Relaxed structures from a DFT study of an O vacancy near the interface of HfO2 on Si(001)

They can include metastable forms and reference structures, such as a clean host or a free molecule. Learned potentials proposed many of the starting structures, and made any amorphous part.

A periodic cell (H8Hf78O179Si208), relaxed in HSE06:
473
Lattice="10.8885 10.8885 0 -10.8885 10.8885 0 -0.3885 -0.5417 31.6355" pbc="T T T"
O -4.359 9.608 -0.001
O 1.353 9.365 0.182
O 1.352 20.252 0.178
O 1.19 4.145 0.31
O 1.191 15.043 0.295
Si -3.231 8.407 0.407
Si 7.644 8.397 0.405
Si 0.175 10.484 0.406
Si 0.172 21.368 0.407
Si 5.386 10.734 0.456
Si -5.474 10.753 0.469
Si 2.404 3.074 0.56
Si 2.401 13.969 0.557
Si -0.013 16.097 0.648
Si -0.019 5.19 0.664
Si 2.406 8.23 0.71
Si -5.043 15.856 0.739
Si 5.835 15.865 0.732
Si 2.413 19.124 0.706
Si -3.428 14.076 0.779
Si 7.449 14.08 0.766
Si 1.237 1.315 1.687
Si -1.539 9.487 1.712
Si 9.34 9.483 1.705
Si 1.237 12.209 1.687
Si -1.58 4.036 1.944
Si 3.983 4.101 1.935
Si -4.186 6.805 1.896
Si 6.7 6.801 1.902
Si -6.937 9.523 1.882
Si 3.942 9.515 1.891
Si -4.324 12.241 1.901
Si 6.547 12.238 1.876
Si -1.568 14.937 1.937
Si 3.979 14.995 1.934
Si 1.146 6.752 1.974
Si 1.152 17.647 1.973
Si -2.848 10.873 3.141
Si 8.028 10.874 3.127
Si -0.155 2.607 3.156
Si -5.596 8.134 3.234
Si 5.289 8.13 3.239
Si -0.247 8.157 3.216
Si -8.328 10.911 3.184
Si 2.556 10.913 3.185
Si -0.152 13.503 3.155
Si -0.25 19.047 3.211
Si 2.596 5.444 3.276
Si -2.837 5.482 3.303
Si -5.663 13.56 3.309
Si 5.221 13.557 3.299
Si 2.596 16.338 3.278
Si -2.831 16.371 3.304
Si 1.2 4.019 4.532
Si -4.211 9.518 4.535
Si 1.167 9.529 4.526
Si 6.675 9.519 4.532
Si 1.202 14.911 4.534
Si 1.167 20.418 4.522
Si 3.918 6.809 4.628
Si -7.01 12.211 4.639
Si -1.515 12.201 4.557
Si 3.878 12.212 4.637
Si 9.366 12.196 4.552
Si -4.251 14.965 4.584
Si 6.633 14.961 4.58
Si 3.921 17.702 4.626
Si -1.501 6.81 4.662
Si -1.499 17.701 4.662
Si -0.124 5.399 5.929
Si 2.524 8.172 5.925
Si -5.59 10.848 5.922
Si 5.297 10.848 5.921
Si -0.176 10.855 5.935
Si 10.709 10.853 5.931
Si -2.877 13.583 5.912
Si 8.009 13.581 5.909
Si -0.124 16.29 5.931
Si 2.524 19.062 5.923
Si 2.527 2.701 5.961
Si 5.275 5.422 5.959
Si -2.897 8.172 5.955
Si 7.992 8.174 5.953
Si 2.529 13.59 5.961
Si 5.274 16.31 5.957
Si 1.167 1.334 7.292
Si -1.516 4.053 7.265
Si 3.906 4.059 7.313
Si -4.252 6.797 7.292
Si 1.207 6.775 7.303
Si 6.637 6.8 7.293
Si -6.972 9.503 7.273
Si -1.531 9.508 7.317
Si 3.917 9.503 7.273
Si 9.357 9.508 7.317
Si -4.243 12.222 7.286
Si 1.17 12.223 7.294
Si 6.645 12.222 7.285
Si -1.514 14.943 7.268
Si 3.906 14.948 7.313
Si 1.209 17.665 7.304
Si -0.177 2.702 8.647
Si -2.871 5.428 8.611
Si -5.632 8.136 8.644
Si 5.257 8.137 8.645
Si -8.334 10.865 8.617
Si 2.556 10.865 8.619
Si -0.176 13.591 8.649
Si -2.872 16.317 8.612
Si 2.559 5.422 8.685
Si -0.174 8.129 8.659
Si -2.897 10.866 8.674
Si 7.991 10.866 8.673
Si -5.61 13.575 8.655
Si 5.279 13.576 8.654
Si 2.559 16.311 8.686
Si -0.174 19.018 8.659
Si -1.527 1.353 10.01
Si 1.18 4.046 10.027
Si -4.229 4.083 9.967
Si -6.954 6.778 10.034
Si -1.533 6.756 10.015
Si 3.934 6.778 10.034
Si -9.675 9.502 9.98
Si -4.287 9.493 10.013
Si 1.214 9.501 9.98
Si 6.602 9.494 10.014
Si -7 12.211 10
Si -1.527 12.241 10.011
Si 3.89 12.211 10
Si 1.181 14.935 10.028
Si -4.23 14.971 9.967
Si -1.532 17.645 10.015
Si -0.134 -0.01 11.329
Si -2.874 2.751 11.339
Si -2.944 8.088 11.349
Si 7.945 8.089 11.349
Si -0.134 10.877 11.329
Si -2.874 13.639 11.339
Si 2.541 2.674 11.383
Si -5.584 5.394 11.37
Si -0.168 5.409 11.397
Si 5.304 5.394 11.37
Si -8.329 8.152 11.36
Si 2.56 8.151 11.36
Si -5.664 10.852 11.372
Si 5.226 10.853 11.373
Si 2.542 13.562 11.383
Si -0.168 16.298 11.397
Si -1.536 9.489 12.574
Si 9.352 9.491 12.574
Si -4.31 12.315 12.614
Si 6.58 12.314 12.614
Si 3.934 4.026 12.708
Si 1.24 6.766 12.713
Si 3.935 14.914 12.707
Si 1.24 17.655 12.713
Si 1.191 1.321 12.779
Si -1.526 4.059 12.782
Si -4.264 6.728 12.791
Si 6.624 6.728 12.791
Si -7.009 9.485 12.778
Si 3.88 9.485 12.778
Si 1.191 12.209 12.779
Si -1.527 14.947 12.782
Si -2.906 10.927 13.793
Si 7.983 10.928 13.795
Si -0.202 8.143 13.942
Si -0.202 19.034 13.941
Si 2.642 5.403 14.08
Si -5.672 8.08 14.125
Si 5.217 8.081 14.126
Si -5.623 13.58 14.117
Si 5.266 13.579 14.117
Si 2.642 16.292 14.078
Si -0.131 2.722 14.154
Si -2.895 5.369 14.192
Si -8.351 10.856 14.18
Si 2.537 10.855 14.18
Si -0.131 13.609 14.153
Si -2.896 16.258 14.191
Si -4.218 9.592 15.136
Si 6.671 9.592 15.137
Si -1.652 1.316 15.283
Si -1.651 12.203 15.281
Si -1.426 6.767 15.393
Si -9.775 9.416 15.41
Si 1.113 9.415 15.41
Si -1.427 17.657 15.39
Si 1.301 4.089 15.499
Si -6.932 12.191 15.543
Si 3.958 12.19 15.542
Si 1.303 14.977 15.495
Si -4.301 4.023 15.582
Si -6.969 6.713 15.611
Si 3.92 6.714 15.612
Si -4.3 14.912 15.582
Si -2.785 8.344 16.418
Si 8.104 8.345 16.419
Si -0.571 10.592 16.544
Si 10.318 10.595 16.546
Si 1.981 7.609 16.629
Si 1.981 18.498 16.627
Si 0.327 5.861 16.7
Si -5.345 10.873 16.733
Si 5.544 10.872 16.734
Si 0.327 16.75 16.692
Si -3.215 13.176 16.754
Si 7.673 13.177 16.756
Si 2.904 2.96 16.873
Si 2.904 13.847 16.87
Si 5.136 5.197 17.088
Si 5.135 16.084 17.088
O -1.721 9.484 17.186
O 9.169 9.486 17.187
O -3.912 7.657 17.321
O 6.978 7.658 17.323
O -4.261 11.997 17.293
O 6.628 11.997 17.295
O 4.023 4.014 17.543
O 4.023 14.9 17.541
H -2.521 2.829 17.949
H -2.519 13.716 17.947
O -0.302 0.411 18.01
H 2.187 8.039 18.029
O -5.895 9.904 17.952
O 4.995 9.901 17.953
O -0.303 11.296 18.008
H 2.182 18.926 18.029
O -0.036 5.411 18.206
O -0.038 16.3 18.197
O 2.339 2.314 18.261
O 2.337 13.197 18.256
O -5.165 5.75 18.512
O 5.724 5.752 18.513
Hf -4.916 7.993 19.027
Hf 5.972 7.996 19.028
Hf -1.666 10.221 19.296
Hf 9.224 10.223 19.297
Hf 0.993 1.391 19.447
O -3.172 8.968 19.408
O 7.717 8.97 19.407
Hf 0.993 12.277 19.445
O -9.217 10.294 19.534
O 1.672 10.291 19.532
O -6.984 7.891 19.568
O 3.905 7.891 19.574
Hf -7.213 9.998 19.701
Hf 3.677 9.998 19.702
O -0.319 2.83 19.779
O -0.318 13.717 19.774
O -2.312 6.137 19.857
O -2.812 11.769 19.88
O 8.079 11.771 19.886
O 4.327 11.948 19.942
O -6.566 11.95 19.944
Hf -0.78 15.736 19.944
O -2.312 17.03 19.857
Hf -0.778 4.848 19.956
O -4.926 13.896 20.045
O 5.968 13.893 20.048
Hf -6.954 14.057 20.218
Hf 3.938 14.054 20.219
O -0.784 8.741 20.301
O -0.783 19.632 20.302
Hf -4.064 15.839 20.448
O 2.477 4.562 20.49
Hf -4.062 4.947 20.452
O 2.48 15.447 20.486
O -2.385 3.767 20.648
O -5.403 9.726 20.613
O 5.487 9.725 20.616
O -2.389 14.655 20.635
O -4.374 7.113 20.73
O 6.515 7.117 20.732
O -0.403 0.373 20.767
O -0.405 11.26 20.764
Hf -4.648 11.779 20.775
Hf 6.241 11.779 20.779
O 2.087 12.861 21.05
O 4.809 5.056 21.053
Hf 3.333 6.615 21.137
O -8.805 12.865 21.055
O 4.811 15.941 21.051
Hf 3.335 17.502 21.131
Hf -2.513 7.841 21.168
Hf -2.511 18.731 21.167
Hf -1.68 2.002 21.373
Hf -1.682 12.892 21.363
O 0.332 5.271 21.541
Hf -10.037 9.575 21.468
Hf 0.85 9.57 21.465
O 0.33 16.162 21.524
O 1.511 7.639 21.578
O -7.949 10.073 21.625
O 2.941 10.068 21.624
O 1.513 18.529 21.573
O -3.28 9.885 21.892
O 7.615 9.882 21.89
O -3.574 12.816 22.18
O 7.315 12.811 22.19
O -6.855 13.773 22.244
O 4.039 13.765 22.243
Hf 1.652 3.809 22.282
O -6.473 7.671 22.316
O 4.417 7.668 22.325
Hf 1.647 14.696 22.275
O -1.761 6.352 22.426
O -1.756 17.245 22.428
O -3.996 4.941 22.498
O -0.23 13.699 22.549
O -3.994 15.836 22.492
O -0.227 2.814 22.555
O -5.65 11.359 22.64
O 5.238 11.352 22.646
Hf 3.19 11.749 22.736
Hf -7.697 11.757 22.734
O -0.713 8.733 22.844
Hf -5.197 9.111 22.752
Hf 5.695 9.108 22.756
O -0.707 19.624 22.844
O 3.031 5.436 22.935
O 3.04 16.326 22.925
Hf 0.148 6.762 23.001
Hf 0.153 17.653 22.992
O -3.483 7.96 23.245
Hf -5.876 15.421 23.225
Hf 5.01 15.416 23.224
O 7.411 7.961 23.253
O -9.812 10.637 23.26
O 1.078 10.628 23.253
O -1.665 11.642 23.394
O 9.234 11.646 23.397
O 2.031 2.254 23.672
Hf -2.279 9.747 23.714
Hf 8.616 9.752 23.71
O 2.027 13.137 23.662
Hf -3.063 6.009 24.026
O 0.869 15.929 24.025
Hf -3.057 16.895 24.02
Hf 0.208 1.474 24.087
O 0.856 5.039 24.061
Hf 0.206 12.345 24.073
Hf -4.11 12.382 24.092
Hf 6.77 12.376 24.1
O 1.625 7.719 24.348
O 1.625 18.615 24.339
O -4.223 10.36 24.431
O 6.677 10.355 24.43
O -4.905 14.137 24.391
O 5.971 14.132 24.406
O -5.167 5.99 24.52
O 5.735 5.992 24.518
O -7.581 10.633 24.483
O 3.305 10.626 24.488
O -0.967 6.646 24.843
O -5.92 8.585 24.755
O 4.976 8.585 24.76
Hf 2.607 5.983 24.949
Hf 2.605 16.874 24.934
O -0.955 17.529 24.855
O 3.67 4.242 25.095
O 3.658 15.129 25.08
O -2.349 4.415 25.223
Hf -9.221 9.579 25.248
O -2.349 15.289 25.186
Hf 1.663 9.569 25.262
O 0.241 2.847 25.549
O 0.237 13.708 25.533
O -5.763 12.232 25.592
O 5.121 12.221 25.598
O -2.031 9.609 25.703
O 8.868 9.583 25.701
Hf -0.383 15.651 25.728
Hf -0.382 4.794 25.772
O -10.159 11.278 25.791
O 0.731 11.271 25.782
O -2.906 12.408 25.766
O 7.981 12.393 25.769
O -3.251 7.04 25.851
Hf -6.086 10.277 25.882
Hf 4.788 10.269 25.892
O -3.228 17.903 25.872
Hf 5.678 7.25 26.107
Hf -5.23 7.251 26.108
Hf -6.511 13.882 26.417
Hf 4.373 13.885 26.4
O 1.407 5.647 26.546
O -7.263 6.827 26.486
O 3.656 6.823 26.489
O 1.378 16.513 26.513
Hf -1.484 7.769 26.569
Hf -1.47 18.654 26.568
O 0.343 8.703 26.731
O 0.354 19.575 26.73
O -7.819 9.49 26.768
O 3.063 9.482 26.781
Hf -3.084 14.196 26.847
Hf -3.098 3.287 26.862
O -4.961 4.179 26.903
O -4.948 15.07 26.907
O -4.665 9.193 27.045
O 6.234 9.189 27.048
Hf 8.016 10.747 27.311
Hf -2.866 10.771 27.305
O 2.51 13.574 27.34
O -1.101 14.316 27.337
Hf 0.481 1.812 27.366
O 2.509 2.687 27.351
O -1.118 3.378 27.364
Hf 0.493 12.706 27.353
O -0.995 5.985 27.51
O -1.057 0.469 27.864
O -6.379 11.216 27.937
O 4.507 11.197 27.945
O -1.055 11.38 27.861
O -3.757 12.614 28.034
O 7.117 12.581 28.029
Hf 2.324 6.648 28.114
O -4.805 6.739 28.131
O 6.094 6.733 28.128
Hf 2.249 17.516 28.087
O -1.987 8.898 28.212
O 8.91 8.876 28.211
O 1.441 11.094 28.542
O -9.453 11.091 28.551
O -3.081 4.33 28.736
O 3.673 5.282 28.695
Hf -0.065 9.716 28.688
O -3.035 15.258 28.722
O 3.637 16.166 28.666
Hf -0.06 20.586 28.699
Hf -7.754 9.918 28.763
Hf 3.128 9.92 28.79
O -6.154 13.838 28.766
O 4.731 13.828 28.771
Hf -5.062 4.885 28.885
Hf -5.039 15.774 28.89
Hf -0.802 4.62 29.024
O -9.218 8.446 28.979
O 1.653 8.448 28.985
Hf -0.82 15.511 29.014
O 0.529 2.968 29.088
O 0.524 13.845 29.075
Hf 2.501 3.612 29.166
O 1.198 5.353 29.182
Hf -4.487 8.493 29.179
Hf 6.376 8.48 29.187
O 6.954 10.439 29.178
O -3.927 10.458 29.164
Hf 2.49 14.492 29.163
O 1.177 16.223 29.185
O -6.446 8.542 29.322
O 4.402 8.477 29.281
Hf 5.646 12.046 29.278
Hf -5.236 12.054 29.276
O -3.386 7.388 30.517
O 7.479 7.373 30.515
O -0.657 10.227 30.522
O 10.226 10.224 30.523
O 4.48 10.897 30.682
O -6.359 10.955 30.715
O -5.528 4.848 30.807
O -8.125 13.329 30.758
O 2.765 13.323 30.759
O -5.494 15.722 30.811
O -1.108 5.1 30.921
H -3.613 13.186 30.937
H 7.274 13.192 30.926
O -1.097 16.031 30.914
H 2.667 7.012 31.19
H 2.67 17.902 31.187
O 6.112 9.046 31.62
